Relaxed structures: Ag4Sn

Films of Ag4Sn with (101) faces were cut to different thicknesses. Each has the bulk's composition, and bare surfaces. Indices refer to the conventional cell of the ordered crystal (I4/m). On the cubic axes of the simpler crystal in which Ag and Sn aren't told apart, (101) is of the type {531}. The in-plane lattice was held at the bulk's, and all atoms relaxed.

The (101) surface of Ag4Sn (I4/m), 3.5 Å film, relaxed in r2SCAN:
5
Lattice="5.1186 -0.0032 0 -0.8863 5.0413 0 0 0 15.8145" pbc="T T F"
Ag 1.715 1.034 6.596
Ag 3.374 4.843 7.416
Sn 0.881 3.557 7.907
Ag 3.507 2.267 8.399
Ag 0.934 1.038 9.219

The (101) surface of Ag4Sn (I4/m), 3.5 Å film, relaxed in PBEsol:
5
Lattice="5.0631 0.0024 0 -0.8712 4.9876 0 0 0 15.8145" pbc="T T F"
Ag 1.702 1.022 6.604
Ag 3.348 4.799 7.417
Sn 0.875 3.52 7.907
Ag 3.466 2.245 8.398
Ag 0.92 1.031 9.21

The (101) surface of Ag4Sn (I4/m), 7.1 Å film, relaxed in r2SCAN:
10
Lattice="5.1186 -0.0032 0 -0.8863 5.0413 0 0 0 19.346" pbc="T T F"
Ag 1.841 1.003 6.716
Ag 3.535 4.786 7.292
Sn 0.91 3.457 7.577
Ag 3.551 2.193 8.669
Ag 0.999 1.026 9.446
Ag 2.53 4.603 9.9
Ag -0.022 3.435 10.677
Sn 2.619 2.172 11.769
Ag -0.005 0.842 12.054
Ag 1.688 4.626 12.63

The (101) surface of Ag4Sn (I4/m), 7.1 Å film, relaxed in PBEsol:
10
Lattice="5.0631 0.0024 0 -0.8712 4.9876 0 0 0 19.346" pbc="T T F"
Ag 1.822 1.008 6.738
Ag 3.496 4.777 7.311
Sn 0.907 3.436 7.663
Ag 3.499 2.2 8.665
Ag 0.963 0.977 9.431
Ag 2.534 4.596 9.915
Ag -0.002 3.373 10.681
Sn 2.59 2.138 11.683
Ag 0.001 0.796 12.035
Ag 1.676 4.565 12.608

The (101) surface of Ag4Sn (I4/m), 10.6 Å film, relaxed in r2SCAN:
15
Lattice="5.1186 -0.0032 0 -0.8863 5.0413 0 0 0 22.8774" pbc="T T F"
Ag 1.821 0.989 6.744
Ag 3.498 4.801 7.3
Sn 0.942 3.442 7.703
Ag 3.571 2.218 8.563
Ag 0.894 0.901 9.42
Ag 2.573 4.669 10.015
Ag 0.069 3.388 10.677
Sn 2.648 2.072 11.439
Ag 0.109 0.76 12.201
Ag 1.837 4.516 12.862
Ag 4.403 3.243 13.457
Ag 1.725 1.926 14.314
Sn 4.355 0.702 15.174
Ag 0.912 4.385 15.578
Ag 3.475 3.155 16.133

The (101) surface of Ag4Sn (I4/m), 10.6 Å film, relaxed in PBEsol:
15
Lattice="5.0631 0.0024 0 -0.8712 4.9876 0 0 0 22.8774" pbc="T T F"
Ag 1.811 0.974 6.785
Ag 3.477 4.748 7.343
Sn 0.945 3.403 7.765
Ag 3.543 2.184 8.595
Ag 0.902 0.886 9.445
Ag 2.571 4.618 10.034
Ag 0.076 3.348 10.688
Sn 2.622 2.053 11.439
Ag 0.105 0.756 12.189
Ag 1.802 4.476 12.843
Ag 4.341 3.221 13.433
Ag 1.701 1.922 14.282
Sn 4.298 0.704 15.112
Ag 0.896 4.346 15.534
Ag 3.433 3.133 16.092
